Relaxed structures from a DFT study of N2H4 adsorbed on β-Si3N4(0001) with 6.0 NH2 and 6.0 NH per nm²

They can include metastable forms and reference structures, such as a clean host or a free molecule. Learned potentials proposed many of the starting structures, and made any amorphous part.

A slab (H49N71Si45), relaxed in r2SCAN+rVV10 with the first 60 atoms held:
165
Lattice="13.1581 0 0 -6.5791 11.3953 0 0 0 26" pbc="T T F"
H 10.907 0.976 5
H 6.859 1.361 5
H 1.971 1.461 5
H 4.328 4.775 5
H 0.28 5.159 5
H 8.55 5.26 5
H -2.251 8.573 5
H 6.859 8.957 5
H 1.971 9.058 5
H 4.546 1.866 5.36
H -0.657 2.727 5.36
H 9.268 3.005 5.359
H -2.033 5.664 5.36
H 5.922 6.525 5.36
H 2.689 6.803 5.359
H 4.546 9.463 5.36
H -0.657 10.323 5.36
H -3.89 10.602 5.359
N 8.772 0 6.197
Si 10.487 0.212 6.197
Si 7.731 1.379 6.197
Si 1.52 2.207 6.197
N -0.203 2.392 6.197
N 4.609 2.426 6.197
N 8.752 2.779 6.197
N 2.193 3.798 6.197
Si 3.908 4.011 6.197
Si 1.152 5.177 6.197
Si 8.099 6.006 6.197
N -1.97 6.225 6.197
N 6.376 6.191 6.197
N 2.173 6.577 6.197
N -4.386 7.597 6.197
Si -2.672 7.809 6.197
Si 7.731 8.975 6.197
Si 1.52 9.804 6.197
N -0.203 9.989 6.197
N 4.609 10.023 6.197
N -4.406 10.375 6.197
N 4.386 0 7.649
N 10.985 1.02 7.649
N 1.97 1.372 7.649
N 6.782 1.406 7.649
Si 5.059 1.591 7.649
Si -1.152 2.42 7.649
Si 9.251 3.586 7.649
N -2.193 3.799 7.649
N 4.406 4.818 7.649
N 0.203 5.205 7.649
N 8.549 5.171 7.649
Si -1.52 5.389 7.649
Si 5.427 6.218 7.649
Si 2.672 7.384 7.649
N 4.386 7.597 7.649
N -2.173 8.617 7.649
N 1.97 8.969 7.649
N 6.782 9.003 7.649
Si 5.059 9.188 7.649
Si -1.152 10.017 7.649
Si -3.908 11.183 7.649
N 8.771 -0.001 9.13
Si 10.492 0.199 9.102
Si 7.738 1.39 9.102
Si 1.506 2.208 9.102
N -0.219 2.389 9.095
N 4.617 2.414 9.094
N 8.758 2.792 9.094
N 2.193 3.799 9.129
Si 3.913 4 9.102
Si 1.159 5.189 9.102
Si 8.085 6.006 9.103
N -1.963 6.211 9.093
N 6.36 6.192 9.095
N 2.18 6.591 9.095
N -4.385 7.597 9.133
Si -2.665 7.797 9.102
Si 7.738 8.987 9.104
Si 1.506 9.804 9.102
N -0.22 9.989 9.095
N 4.618 10.01 9.095
N -4.397 10.389 9.097
N 10.987 1 10.556
N 1.953 1.378 10.557
N 6.795 1.421 10.557
Si 5.076 1.59 10.555
Si -1.165 2.404 10.555
Si 9.244 3.6 10.556
N 10.962 3.792 10.642
N 4.411 4.804 10.554
N 0.213 5.218 10.554
N 8.527 5.173 10.557
Si -1.506 5.377 10.55
Si 5.415 6.21 10.556
Si 2.666 7.401 10.557
N 4.385 7.599 10.648
N -2.165 8.598 10.561
N 1.948 8.973 10.558
N 6.798 9.018 10.56
Si 5.077 9.185 10.558
Si -1.163 10.008 10.556
Si -3.912 11.2 10.558
N 4.387 0.003 10.652
N -0.162 2.416 11.936
N 4.561 2.458 11.934
N 8.753 2.726 11.941
N -2.032 6.231 11.93
N 6.419 6.223 11.939
N 2.171 6.525 11.938
N -0.16 10.025 11.942
N 4.561 10.049 11.939
N -4.4 10.322 11.94
Si 10.476 0.227 12.022
Si 7.723 1.364 12.021
Si 1.532 2.211 12.02
Si 3.894 4.031 12.017
Si 1.141 5.161 12.017
Si 8.112 6.006 12.021
Si -2.683 7.808 12.012
Si 7.726 8.961 12.027
Si 1.537 9.807 12.021
N 8.77 0.001 12.184
N 2.191 3.801 12.174
N -4.385 7.595 12.185
H 4.127 1.826 12.605
H 9.512 2.678 12.62
H -0.505 3.087 12.623
H -2.457 5.597 12.606
H 2.926 6.478 12.622
H 6.081 6.899 12.623
H 4.154 9.416 12.626
H -0.484 10.729 12.606
H -3.68 10.335 12.657
N 10.914 1.129 13.429
N 6.714 1.291 13.425
N 2.091 1.408 13.442
N 4.332 4.929 13.426
N 0.139 5.088 13.422
N 8.671 5.176 13.431
H -1.184 8.874 13.432
N 6.725 8.896 13.433
N 2.092 8.974 13.429
N -2.172 8.641 13.454
H 11.894 1.324 13.572
H 6.054 2.045 13.558
H 8.362 4.222 13.557
H 5.311 5.137 13.56
H -0.539 5.825 13.551
H 1.791 8.021 13.565
H 6.069 9.656 13.553
H 1.768 0.477 13.669
H 10.474 0.812 14.282
H 7.206 1.087 14.285
H 2.056 1.985 14.272
H 3.905 4.601 14.281
H 0.627 4.875 14.281
H 8.577 5.707 14.285
H -2.361 8.066 14.268
H 7.24 8.737 14.289
H 2.049 9.508 14.286
H 3.95 0.671 14.499
H -3.483 9.804 14.941
H -1.62 10.88 14.937
N 4.196 0.065 15.277
N -3.551 10.648 15.508
H -3.53 10.37 16.481

A slab (H49N71Si45), relaxed in r2SCAN+rVV10 with the first 60 atoms held:
165
Lattice="13.1581 0 0 -6.5791 11.3953 0 0 0 26" pbc="T T F"
H 10.907 0.976 5
H 6.859 1.361 5
H 1.971 1.461 5
H 4.328 4.775 5
H 0.28 5.159 5
H 8.55 5.26 5
H -2.251 8.573 5
H 6.859 8.957 5
H 1.971 9.058 5
H 4.546 1.866 5.36
H -0.657 2.727 5.36
H 9.268 3.005 5.359
H -2.033 5.664 5.36
H 5.922 6.525 5.36
H 2.689 6.803 5.359
H 4.546 9.463 5.36
H -0.657 10.323 5.36
H -3.89 10.602 5.359
N 8.772 0 6.197
Si 10.487 0.212 6.197
Si 7.731 1.379 6.197
Si 1.52 2.207 6.197
N -0.203 2.392 6.197
N 4.609 2.426 6.197
N 8.752 2.779 6.197
N 2.193 3.798 6.197
Si 3.908 4.011 6.197
Si 1.152 5.177 6.197
Si 8.099 6.006 6.197
N -1.97 6.225 6.197
N 6.376 6.191 6.197
N 2.173 6.577 6.197
N -4.386 7.597 6.197
Si -2.672 7.809 6.197
Si 7.731 8.975 6.197
Si 1.52 9.804 6.197
N -0.203 9.989 6.197
N 4.609 10.023 6.197
N -4.406 10.375 6.197
N 4.386 0 7.649
N 10.985 1.02 7.649
N 1.97 1.372 7.649
N 6.782 1.406 7.649
Si 5.059 1.591 7.649
Si -1.152 2.42 7.649
Si 9.251 3.586 7.649
N -2.193 3.799 7.649
N 4.406 4.818 7.649
N 0.203 5.205 7.649
N 8.549 5.171 7.649
Si -1.52 5.389 7.649
Si 5.427 6.218 7.649
Si 2.672 7.384 7.649
N 4.386 7.597 7.649
N -2.173 8.617 7.649
N 1.97 8.969 7.649
N 6.782 9.003 7.649
Si 5.059 9.188 7.649
Si -1.152 10.017 7.649
Si -3.908 11.183 7.649
N 8.771 0.001 9.13
Si 10.493 0.2 9.102
Si 7.738 1.391 9.103
Si 1.506 2.208 9.102
N -0.219 2.391 9.094
N 4.619 2.413 9.096
N 8.76 2.794 9.096
N 2.193 3.799 9.13
Si 3.914 3.998 9.102
Si 1.158 5.189 9.103
Si 8.084 6.007 9.1
N -1.963 6.21 9.096
N 6.36 6.19 9.094
N 2.178 6.592 9.095
N -4.386 7.597 9.132
Si -2.665 7.798 9.102
Si 7.738 8.988 9.102
Si 1.506 9.806 9.102
N -0.219 9.989 9.095
N 4.615 10.01 9.092
N -4.397 10.389 9.095
N 10.99 0.998 10.557
N 1.958 1.379 10.554
N 6.799 1.427 10.562
Si 5.078 1.59 10.56
Si -1.163 2.403 10.557
Si 9.247 3.602 10.557
N 4.41 4.801 10.556
N 0.214 5.217 10.557
N 8.529 5.176 10.558
Si -1.505 5.383 10.556
Si 5.409 6.209 10.552
Si 2.661 7.402 10.558
N 4.38 7.596 10.643
N -2.167 8.6 10.557
N 1.95 8.976 10.557
N 6.793 9.018 10.555
Si 5.072 9.181 10.552
Si -1.161 10.005 10.557
Si -3.908 11.201 10.555
N 4.39 0.002 10.651
N -2.193 3.796 10.652
N -0.149 2.417 11.93
N 4.566 2.456 11.943
N 8.759 2.731 11.948
N 6.415 6.233 11.932
N -2.026 6.25 11.935
N 2.165 6.526 11.94
N -0.154 10.017 11.939
N 4.562 10.041 11.933
N -4.405 10.327 11.938
Si 10.483 0.219 12.025
Si 7.729 1.364 12.025
Si 1.543 2.209 12.018
Si 3.898 4.029 12.022
Si 1.141 5.159 12.022
Si 8.107 6.024 12.008
Si -2.684 7.827 12.021
Si 7.72 8.969 12.019
Si 1.541 9.809 12.023
N 8.777 0.004 12.184
N 2.194 3.8 12.185
N -4.389 7.605 12.181
H 4.146 1.824 12.623
H 9.539 2.671 12.604
H -0.498 3.081 12.621
H -2.418 5.619 12.63
H 2.918 6.489 12.626
H 6.076 6.916 12.61
H 4.152 9.41 12.62
H -3.651 10.283 12.623
H -0.501 10.687 12.623
N 10.96 1.098 13.42
N 6.739 1.298 13.437
N 2.101 1.38 13.428
N 4.336 4.935 13.426
N 0.132 5.082 13.428
N 8.61 5.178 13.442
N -2.24 8.723 13.43
N 6.723 8.897 13.429
N 2.104 8.982 13.43
H 8.227 4.241 13.493
H 1.788 0.43 13.566
H 11.948 1.24 13.569
H 6.049 2.015 13.599
H 5.312 5.154 13.559
H -0.513 5.844 13.578
H 1.785 8.039 13.591
H -1.259 8.922 13.564
H 6.051 9.639 13.564
H 7.186 0.983 14.285
H 10.447 0.975 14.284
H 2.04 1.917 14.282
H 3.901 4.625 14.284
H 0.618 4.846 14.282
H 8.368 5.699 14.278
H -2.671 8.397 14.284
H 7.224 8.697 14.283
H 2.105 9.531 14.278
H 11.25 3.093 14.785
H 10.239 4.349 14.763
H 8.791 2.726 14.884
N 10.579 3.594 15.358
N 9.504 2.666 15.609
H 9.068 2.947 16.478

A slab (H49N71Si45), relaxed in r2SCAN+rVV10 with the first 60 atoms held:
165
Lattice="13.1581 0 0 -6.5791 11.3953 0 0 0 26" pbc="T T F"
H 10.907 0.976 5
H 6.859 1.361 5
H 1.971 1.461 5
H 4.328 4.775 5
H 0.28 5.159 5
H 8.55 5.26 5
H -2.251 8.573 5
H 6.859 8.957 5
H 1.971 9.058 5
H 4.546 1.866 5.36
H -0.657 2.727 5.36
H 9.268 3.005 5.359
H -2.033 5.664 5.36
H 5.922 6.525 5.36
H 2.689 6.803 5.359
H 4.546 9.463 5.36
H -0.657 10.323 5.36
H -3.89 10.602 5.359
N 8.772 0 6.197
Si 10.487 0.212 6.197
Si 7.731 1.379 6.197
Si 1.52 2.207 6.197
N -0.203 2.392 6.197
N 4.609 2.426 6.197
N 8.752 2.779 6.197
N 2.193 3.798 6.197
Si 3.908 4.011 6.197
Si 1.152 5.177 6.197
Si 8.099 6.006 6.197
N -1.97 6.225 6.197
N 6.376 6.191 6.197
N 2.173 6.577 6.197
N -4.386 7.597 6.197
Si -2.672 7.809 6.197
Si 7.731 8.975 6.197
Si 1.52 9.804 6.197
N -0.203 9.989 6.197
N 4.609 10.023 6.197
N -4.406 10.375 6.197
N 4.386 0 7.649
N 10.985 1.02 7.649
N 1.97 1.372 7.649
N 6.782 1.406 7.649
Si 5.059 1.591 7.649
Si -1.152 2.42 7.649
Si 9.251 3.586 7.649
N -2.193 3.799 7.649
N 4.406 4.818 7.649
N 0.203 5.205 7.649
N 8.549 5.171 7.649
Si -1.52 5.389 7.649
Si 5.427 6.218 7.649
Si 2.672 7.384 7.649
N 4.386 7.597 7.649
N -2.173 8.617 7.649
N 1.97 8.969 7.649
N 6.782 9.003 7.649
Si 5.059 9.188 7.649
Si -1.152 10.017 7.649
Si -3.908 11.183 7.649
N 8.772 0 9.132
Si 10.492 0.2 9.101
Si 7.737 1.391 9.102
Si 1.505 2.208 9.103
N -0.221 2.391 9.096
N 4.616 2.413 9.095
N 8.761 2.792 9.096
N 2.192 3.797 9.13
Si 3.913 3.998 9.102
Si 1.159 5.189 9.102
Si 8.085 6.006 9.103
N -1.961 6.212 9.094
N 6.36 6.187 9.095
N 2.182 6.589 9.092
N -4.387 7.596 9.131
Si -2.666 7.797 9.101
Si 7.738 8.987 9.102
Si 1.505 9.804 9.102
N -0.22 9.99 9.095
N 4.617 10.01 9.094
N -4.4 10.391 9.096
N 10.99 1.001 10.558
N 1.944 1.377 10.562
N 6.794 1.42 10.557
Si 5.073 1.589 10.557
Si -1.164 2.409 10.557
Si 9.248 3.603 10.556
N 4.409 4.798 10.557
N 0.219 5.221 10.557
N 8.532 5.174 10.557
Si -1.5 5.389 10.556
Si 5.418 6.2 10.558
Si 2.67 7.399 10.552
N 4.389 7.592 10.643
N -2.173 8.604 10.554
N 1.951 8.971 10.555
N 6.795 9.016 10.556
Si 5.076 9.177 10.552
Si -1.167 10.007 10.555
Si -3.916 11.2 10.56
N 4.383 0.003 10.651
N -2.191 3.8 10.652
N -0.166 2.422 11.948
N 4.56 2.455 11.939
N 8.758 2.717 11.935
N 6.424 6.209 11.94
N -2.02 6.259 11.93
N 2.181 6.527 11.933
N -0.162 10.014 11.938
N 4.553 10.036 11.932
N -4.41 10.323 11.943
Si 10.466 0.211 12.008
Si 7.721 1.359 12.021
Si 1.533 2.213 12.025
Si 3.893 4.027 12.023
Si 1.147 5.171 12.025
Si 8.12 6.005 12.022
Si -2.685 7.829 12.018
Si 7.72 8.959 12.022
Si 1.531 9.798 12.019
N 2.187 3.8 12.184
N 8.77 7.597 12.184
N 2.187 11.389 12.181
H 4.153 1.82 12.623
H 9.501 2.693 12.629
H -0.502 3.13 12.603
H -2.419 5.626 12.621
H 2.932 6.488 12.62
H 6.08 6.88 12.626
H 4.131 9.402 12.61
H -3.653 10.277 12.623
H -0.501 10.689 12.623
N 10.946 1.071 13.442
N 6.724 1.296 13.43
N 2.085 1.389 13.437
N 4.327 4.928 13.43
N 0.146 5.143 13.419
N 8.69 5.171 13.428
N -2.246 8.727 13.428
N 6.716 8.884 13.426
N 2.092 8.971 13.429
H 11.949 1.208 13.495
H 1.808 0.433 13.599
H 6.061 2.046 13.565
H 8.353 4.231 13.576
H 5.304 5.124 13.591
H -0.472 5.927 13.566
H 1.785 8.018 13.564
H -1.267 8.931 13.567
H 6.039 9.62 13.559
H 10.613 0.605 14.279
H 7.221 1.085 14.284
H 2.133 1.933 14.286
H 3.852 4.655 14.278
H 0.511 4.764 14.284
H 8.646 5.709 14.283
H -2.682 8.406 14.282
H 7.202 8.663 14.283
H 2.014 9.505 14.283
H 10.838 2.907 14.746
H -1.745 4.414 14.798
H -0.191 2.471 14.878
N -1.844 3.572 15.355
N -0.503 3.108 15.61
H -0.534 2.576 16.471

A slab (H49N71Si45), relaxed in r2SCAN+rVV10 with the first 60 atoms held:
165
Lattice="13.1581 0 0 -6.5791 11.3953 0 0 0 26" pbc="T T F"
H 10.907 0.976 5
H 6.859 1.361 5
H 1.971 1.461 5
H 4.328 4.775 5
H 0.28 5.159 5
H 8.55 5.26 5
H -2.251 8.573 5
H 6.859 8.957 5
H 1.971 9.058 5
H 4.546 1.866 5.36
H -0.657 2.727 5.36
H 9.268 3.005 5.359
H -2.033 5.664 5.36
H 5.922 6.525 5.36
H 2.689 6.803 5.359
H 4.546 9.463 5.36
H -0.657 10.323 5.36
H -3.89 10.602 5.359
N 8.772 0 6.197
Si 10.487 0.212 6.197
Si 7.731 1.379 6.197
Si 1.52 2.207 6.197
N -0.203 2.392 6.197
N 4.609 2.426 6.197
N 8.752 2.779 6.197
N 2.193 3.798 6.197
Si 3.908 4.011 6.197
Si 1.152 5.177 6.197
Si 8.099 6.006 6.197
N -1.97 6.225 6.197
N 6.376 6.191 6.197
N 2.173 6.577 6.197
N -4.386 7.597 6.197
Si -2.672 7.809 6.197
Si 7.731 8.975 6.197
Si 1.52 9.804 6.197
N -0.203 9.989 6.197
N 4.609 10.023 6.197
N -4.406 10.375 6.197
N 4.386 0 7.649
N 10.985 1.02 7.649
N 1.97 1.372 7.649
N 6.782 1.406 7.649
Si 5.059 1.591 7.649
Si -1.152 2.42 7.649
Si 9.251 3.586 7.649
N -2.193 3.799 7.649
N 4.406 4.818 7.649
N 0.203 5.205 7.649
N 8.549 5.171 7.649
Si -1.52 5.389 7.649
Si 5.427 6.218 7.649
Si 2.672 7.384 7.649
N 4.386 7.597 7.649
N -2.173 8.617 7.649
N 1.97 8.969 7.649
N 6.782 9.003 7.649
Si 5.059 9.188 7.649
Si -1.152 10.017 7.649
Si -3.908 11.183 7.649
Si 10.493 0.199 9.101
Si 7.74 1.387 9.1
Si 1.507 2.208 9.104
N -0.219 2.391 9.094
N 4.618 2.413 9.098
N 8.759 2.791 9.094
N 2.193 3.798 9.125
Si 3.912 4 9.102
Si 1.159 5.187 9.101
Si 8.085 6.007 9.102
N -1.961 6.211 9.096
N 6.36 6.19 9.095
N 2.18 6.59 9.094
N -4.385 7.597 9.132
Si -2.664 7.797 9.102
Si 7.739 8.988 9.102
Si 1.506 9.803 9.102
N -0.219 9.989 9.096
N 4.618 10.009 9.095
N -4.397 10.39 9.096
N 2.194 11.393 9.13
N 10.987 1.003 10.556
N 1.953 1.38 10.559
N 6.799 1.41 10.555
Si 5.079 1.587 10.556
Si -1.164 2.408 10.553
Si 9.247 3.602 10.554
N -2.194 3.799 10.647
N 4.408 4.802 10.554
N 0.217 5.214 10.556
N 8.531 5.174 10.556
Si -1.501 5.384 10.557
Si 5.415 6.204 10.557
Si 2.666 7.396 10.557
N 4.386 7.596 10.65
N -2.167 8.599 10.557
N 1.953 8.972 10.556
N 6.796 9.014 10.556
Si 5.075 9.181 10.556
Si -1.163 10.005 10.557
Si -3.914 11.204 10.558
N 4.387 0.002 10.657
N -0.165 2.413 11.934
N 4.593 2.473 11.937
N 8.755 2.725 11.937
N 6.422 6.216 11.938
N -2.009 6.25 11.941
N 2.17 6.521 11.938
N -0.155 10.014 11.94
N 4.565 10.048 11.938
N -4.399 10.312 11.934
Si 10.481 0.226 12.02
Si 7.732 1.36 12.013
Si 1.526 2.211 12.033
Si 3.9 4.036 12.027
Si 1.147 5.152 12.019
Si 8.116 6.004 12.019
Si -2.68 7.82 12.018
Si 7.725 8.954 12.017
Si 1.54 9.802 12.019
N 2.201 3.792 12.165
N -4.384 7.592 12.186
N 2.196 11.392 12.185
H 9.514 2.678 12.617
H -0.51 3.069 12.633
H -2.416 5.617 12.628
H 2.931 6.468 12.617
H 6.082 6.893 12.62
H 4.147 9.415 12.62
H -3.647 10.267 12.621
H -0.503 10.681 12.627
H 4.406 1.865 12.724
N 10.918 1.125 13.431
N 6.742 1.303 13.439
N 4.311 4.938 13.433
N 0.16 5.074 13.436
N 8.678 5.172 13.428
N -2.238 8.723 13.43
N 6.725 8.889 13.427
N 2.101 8.97 13.426
H 1.575 0.41 13.478
N 1.851 1.385 13.513
H 11.898 1.327 13.576
H 6.156 2.105 13.622
H 8.372 4.218 13.557
H 5.275 5.183 13.596
H -0.489 5.83 13.596
H 1.802 8.014 13.557
H -1.252 8.905 13.559
H 6.056 9.635 13.554
H 2.794 1.434 13.886
H 10.482 0.796 14.281
H 7.261 1.04 14.266
H 3.811 4.665 14.273
H 0.679 4.841 14.272
H 8.607 5.705 14.283
H -2.659 8.373 14.281
H 7.226 8.693 14.282
H 2.048 9.501 14.284
H 2.113 2.804 15.226
N 4.025 2.351 15.436
H 4.868 2.911 15.476
N 2.911 3.217 15.708
H 4.107 1.608 16.123
H 2.707 3.253 16.701
